Relaxed structures: P2/c ZnWO4(111) on P21/c TaON(11-1)

1 cell of ZnWO4(111) on 1 of TaON(11-1), with [10-1] along [101]; the film is strained by −3.7% and −4.0% in the plane and +4.5% along its normal. The learned potential PET-MAD placed the film on the substrate, for up to three pairs of terminations. DFT then relaxed up to 6 Å on each side of the interface, with the rest of the substrate held and the rest of the film rigid, and the same atoms of each slab alone.

The interface (24 N, 80 O, 24 Ta, 14 W and 14 Zn atoms), relaxed in r2SCAN+rVV10:
156
Lattice="6.5438 0 0 3.1038 6.3443 0 0 0 53.76" pbc="T T F"
O 4.089 2.143 7.073
N 1.186 1.317 7.371
N 5.754 4.385 7.415
O 5.665 0.135 7.83
Ta 5.869 2.36 7.84
O 2.901 4.214 8.122
Ta 4.271 5.789 8.083
Ta 2.66 2.187 8.418
Ta 7.475 5.063 8.387
N 3.007 0.143 8.853
N 7.354 3.153 9.09
O 4.774 2.341 9.438
O 3.967 6.031 10.014
N 7.826 5.365 10.404
N 2.562 2.02 10.588
Ta 5.969 6.264 10.893
Ta 7.719 3.397 11.134
O 5.7 4.272 11.104
O 6.407 1.862 11.446
Ta 4.399 2.723 11.361
Ta 9.214 6.247 11.633
N 3.019 4.136 11.889
N 4.255 0.787 12.117
O 1.554 0.071 12.448
O 7.421 3.72 13.121
N 4.733 3.007 13.455
N 9.066 6.002 13.685
Ta 2.867 3.895 13.942
Ta 4.587 1.079 14.216
O 2.597 1.918 14.173
Ta 1.284 0.357 14.418
O 6.378 5.863 14.461
Ta 6.108 3.886 14.691
N 6.453 1.779 14.948
N 4.242 4.774 15.179
O 8.098 4.061 15.513
O 4.317 1.366 16.186
N 1.629 0.652 16.519
N 5.963 3.648 16.75
Ta 6.307 1.541 17.007
O 9.141 5.908 17.238
Ta 4.587 5.069 17.281
O 3.274 3.509 17.526
Ta 7.828 4.348 17.483
Ta 3.004 1.532 17.756
N 6.453 5.769 18.013
N 7.683 2.42 18.244
O 4.994 1.707 18.578
O 4.317 5.356 19.25
N 8.171 4.634 19.58
N 2.859 1.296 19.812
Ta 6.315 5.533 20.061
O 6.034 3.557 20.294
Ta 1.481 2.713 20.362
O 6.716 1.161 20.595
Ta 4.723 2.001 20.555
Ta 2.986 5.523 20.799
N 3.35 3.41 21.09
N 4.582 0.073 21.308
O 4.973 5.689 21.602
O 7.711 3.065 22.32
N 5.118 2.267 22.699
N 2.854 5.31 22.839
O 2.908 1.188 23.241
Ta 3.25 3.204 23.165
Ta 4.93 0.359 23.429
Ta 4.703 5.987 23.507
O 6.74 5.197 23.687
Ta 6.497 3.164 23.941
N 6.77 1.01 24.337
N 4.651 4.156 24.302
O 1.947 3.212 24.64
O 4.199 0.812 25.348
O 6.583 3.42 26.04
O 8.897 5.284 26.207
Zn 6.761 0.675 26.332
W 1.862 3.664 26.649
O 3.685 3.086 26.77
O 1.867 1.54 26.855
W 3.701 1.066 27.045
Zn 5.186 4.21 27.208
O 6.446 5.744 27.613
O 5.454 1.326 27.655
O 3.943 5.483 28.294
O 8.112 3.777 28.419
O 3.522 1.685 29.096
O 5.597 3.562 29.095
Zn 6.879 5.054 29.632
O 7.109 1.426 29.779
W 5.268 1.923 29.756
W 3.689 5.741 30.01
O 8.362 6.253 29.982
Zn 2.075 2.622 30.11
O 5.416 5.965 30.643
O 3.323 4.119 30.7
O 7.309 3.834 31.3
O 5.027 2.207 31.489
O 0.393 0.095 32.146
O 2.475 1.91 32.059
Zn 3.738 3.428 32.646
W 2.124 0.302 32.769
O 7.088 6.132 32.781
W 7.096 4.11 33.038
O 5.235 4.625 33.026
Zn 5.482 0.984 33.162
O 6.742 2.503 33.749
O 2.283 4.319 33.661
O 4.191 2.207 34.318
O 1.923 0.562 34.516
O 5.915 0.265 35.086
O 6.936 4.794 35.173
Zn 7.177 1.783 35.673
O 3.983 4.487 35.808
W 8.667 5.002 35.796
W 3.991 2.465 36.065
O 2.131 2.98 36.053
Zn 5.481 5.684 36.189
O 5.723 2.674 36.688
O 3.638 0.859 36.776
O 1.087 0.562 37.344
O 8.466 5.261 37.543
O 5.914 4.965 38.113
O 3.832 3.149 38.2
Zn 4.073 0.138 38.7
O 7.423 2.842 38.835
W 5.563 3.357 38.823
W 0.887 0.82 39.092
O 5.571 1.335 39.08
Zn 2.377 4.039 39.216
O 2.619 1.029 39.715
O 3.638 5.558 39.803
O 7.631 5.261 40.371
O 5.362 3.616 40.57
O 2.813 3.328 41.127
O 7.247 1.508 41.212
Zn 4.093 4.852 41.703
W 2.432 1.718 41.82
O 4.318 1.215 41.899
W 7.472 5.564 42.113
O 5.569 6.067 42.129
Zn 5.828 2.384 42.302
O 9.175 5.729 42.719
O 7.025 3.952 42.812
O 4.465 3.617 43.408
O 2.156 2.044 43.543
O 6.282 1.728 44.287
O 7.264 6.194 44.294
Zn 7.353 3.443 44.716
Zn 2.633 0.75 45.007
W 5.833 0.149 45.091
W 4.213 3.808 45.145
O 4.267 5.897 45.199
O 2.364 4.468 45.307
O 3.582 2.272 45.79
O 5.833 3.933 45.88
O 5.528 0.59 46.694

The strained slab of P2/c ZnWO4(111) alone (56 O, 14 W and 14 Zn atoms), relaxed in r2SCAN+rVV10:
84
Lattice="6.5438 0 0 3.1038 6.3443 0 0 0 34.56" pbc="T T F"
O 4.034 0.547 6.522
O 6.856 3.522 7.319
O 9.085 5.213 7.431
O 3.772 3.011 7.899
O 1.873 1.577 8.024
W 3.737 0.978 8.131
W 1.926 3.663 8.066
Zn 0.398 0.379 8.192
Zn 5.336 4.018 8.479
O 5.416 1.29 8.918
O 6.396 5.739 8.93
O 3.965 5.437 9.677
O 8.209 3.856 9.806
O 5.633 3.531 10.401
O 3.497 1.734 10.476
Zn 6.834 5.099 10.91
O 7.097 1.412 11.077
W 5.199 1.915 11.096
O 8.347 6.261 11.322
W 3.684 5.754 11.397
Zn 2.036 2.615 11.499
O 5.417 5.972 12.006
O 3.318 4.138 12.084
O 7.305 3.848 12.649
O 5.034 2.216 12.839
O 2.482 1.919 13.409
O 0.4 0.104 13.496
Zn 3.744 3.437 13.996
W 2.131 0.311 14.119
O 7.094 6.141 14.131
W 7.102 4.119 14.389
O 5.242 4.634 14.376
Zn 5.488 0.993 14.512
O 2.29 4.328 15.011
O 6.749 2.512 15.099
O 4.198 2.216 15.667
O 1.929 0.571 15.866
O 5.921 0.274 16.436
O 6.943 4.803 16.523
Zn 7.184 1.792 17.023
W 8.674 5.011 17.146
O 3.99 4.496 17.158
W 3.998 2.474 17.415
O 2.138 2.989 17.403
Zn 5.488 5.692 17.539
O 5.73 2.683 18.038
O 3.645 0.868 18.126
O 1.094 0.571 18.694
O 8.473 5.27 18.893
O 3.839 3.158 19.55
O 5.921 4.974 19.463
Zn 4.08 0.147 20.05
O 7.43 2.851 20.185
W 5.57 3.366 20.172
W 0.894 0.829 20.442
O 5.577 1.344 20.43
Zn 2.384 4.048 20.566
O 2.626 1.038 21.065
O 3.644 5.567 21.153
O 7.637 5.27 21.721
O 5.369 3.626 21.92
O 2.82 3.337 22.477
O 7.254 1.517 22.562
Zn 4.1 4.861 23.053
O 4.324 1.224 23.249
W 2.439 1.727 23.17
W 7.478 5.573 23.463
O 5.576 6.076 23.479
Zn 5.834 2.393 23.652
O 9.182 5.738 24.069
O 7.032 3.961 24.162
O 4.472 3.626 24.758
O 2.163 2.053 24.893
O 6.289 1.738 25.637
O 7.271 6.203 25.644
Zn 7.36 3.452 26.066
W 5.84 0.158 26.441
Zn 2.639 0.759 26.357
W 4.22 3.817 26.495
O 4.273 5.906 26.549
O 2.371 4.478 26.657
O 3.588 2.28 27.14
O 5.839 3.942 27.23
O 5.534 0.599 28.044
